Relaxed structures: Zn(0001) on TiO2(110) (rutile structure)

The metal film is strained to fit the substrate, and the learned potential PET-MAD placed it. DFT then relaxed the substrate's upper half and the film's two nearest planes, with the rest of the film rigid.

The substrate's slab alone (48 O and 24 Ti atoms), relaxed in r2SCAN+rVV10:
72
Lattice="-6.4818 2.9518 0 -6.4818 -8.8555 0 0 0 29.8761" pbc="T T F"
O -9.721 -5.894 5.5
O -9.721 -2.942 5.5
O -3.239 -2.942 5.5
O -3.239 0.01 5.5
Ti -9.721 -7.364 6.58
O -7.681 -7.371 6.554
O -11.76 -4.42 6.556
Ti -9.721 -4.412 6.58
O -7.681 -4.42 6.554
O -5.279 -4.42 6.556
Ti -3.239 -4.412 6.58
O -7.681 -1.468 6.554
O -5.279 -1.468 6.556
Ti -3.239 -1.46 6.58
O -1.199 -1.468 6.554
O -5.279 1.484 6.556
Ti -6.48 -8.854 6.844
Ti -6.48 -5.902 6.844
Ti -6.48 -2.95 6.844
Ti -6.48 0.002 6.844
O -9.721 -5.902 8.021
O -9.721 -2.95 8.021
O -3.239 -2.95 8.021
O -3.239 0.001 8.021
O -6.481 -8.854 8.69
O -6.481 -5.902 8.69
O -6.481 -2.95 8.69
O -6.481 0.002 8.69
O -8.454 -7.38 9.963
Ti -6.482 -7.38 9.963
Ti -9.723 -5.904 9.963
O -10.991 -4.428 9.963
O -8.454 -4.428 9.963
Ti -6.482 -4.428 9.963
O -4.509 -4.428 9.963
Ti -9.723 -2.952 9.963
Ti -3.241 -2.952 9.963
O -8.454 -1.476 9.963
Ti -6.482 -1.476 9.963
O -4.509 -1.476 9.963
O -1.972 -1.476 9.963
Ti -3.241 0 9.963
Ti -6.482 1.476 9.963
O -4.509 1.476 9.963
O -6.482 -8.854 11.236
O -6.482 -5.902 11.236
O -6.482 -2.95 11.236
O -6.482 0.001 11.236
O -9.722 -5.909 11.905
O -9.722 -2.957 11.905
O -3.24 -2.957 11.905
O -3.24 -0.005 11.905
Ti -6.481 -8.852 13.083
Ti -6.481 -5.9 13.083
Ti -6.481 -2.948 13.083
Ti -6.481 0.004 13.083
Ti -9.722 -7.361 13.346
Ti -9.722 -4.409 13.346
Ti -3.24 -4.409 13.346
Ti -3.24 -1.457 13.346
O -7.682 -7.376 13.371
O -11.761 -4.425 13.37
O -7.682 -4.425 13.371
O -5.279 -4.425 13.37
O -7.682 -1.473 13.371
O -5.279 -1.473 13.37
O -1.2 -1.473 13.371
O -5.279 1.479 13.37
O -9.722 -5.897 14.428
O -9.722 -2.945 14.428
O -3.24 -2.945 14.428
O -3.24 0.007 14.428

The strained film alone (52 Zn atoms), relaxed in r2SCAN+rVV10:
52
Lattice="-6.4818 2.9518 0 -6.4818 -8.8555 0 0 0 29.8761" pbc="T T F"
Zn -8.551 -7.692 16.712
Zn -6.058 -7.011 16.712
Zn -10.545 -5.876 16.712
Zn -8.052 -5.195 16.712
Zn -5.559 -4.513 16.712
Zn -3.066 -3.832 16.712
Zn -10.046 -3.378 16.712
Zn -7.553 -2.697 16.712
Zn -5.06 -2.016 16.712
Zn -2.567 -1.335 16.712
Zn -7.055 -0.199 16.712
Zn -4.562 0.482 16.712
Zn -6.556 2.298 16.712
Zn -7.547 -6.619 19.096
Zn -5.054 -5.938 19.096
Zn -12.035 -5.484 19.096
Zn -9.542 -4.803 19.096
Zn -7.049 -4.122 19.097
Zn -4.556 -3.44 19.096
Zn -2.063 -2.759 19.096
Zn -9.043 -2.305 19.096
Zn -6.55 -1.624 19.096
Zn -4.057 -0.943 19.096
Zn -1.564 -0.262 19.096
Zn -6.051 0.874 19.096
Zn -3.558 1.555 19.096
Zn -8.542 -7.687 21.406
Zn -6.049 -7.006 21.406
Zn -10.536 -5.871 21.406
Zn -8.043 -5.19 21.406
Zn -5.55 -4.509 21.406
Zn -3.057 -3.827 21.406
Zn -10.038 -3.373 21.406
Zn -7.545 -2.692 21.406
Zn -5.052 -2.011 21.406
Zn -2.559 -1.33 21.406
Zn -7.046 -0.194 21.406
Zn -4.553 0.487 21.406
Zn -6.547 2.303 21.406
Zn -7.545 -6.628 23.776
Zn -5.052 -5.947 23.776
Zn -12.032 -5.492 23.776
Zn -9.539 -4.811 23.776
Zn -7.046 -4.13 23.776
Zn -4.553 -3.449 23.776
Zn -2.06 -2.768 23.776
Zn -9.04 -2.314 23.776
Zn -6.547 -1.632 23.776
Zn -4.054 -0.951 23.776
Zn -1.561 -0.27 23.776
Zn -6.049 0.865 23.776
Zn -3.556 1.546 23.776
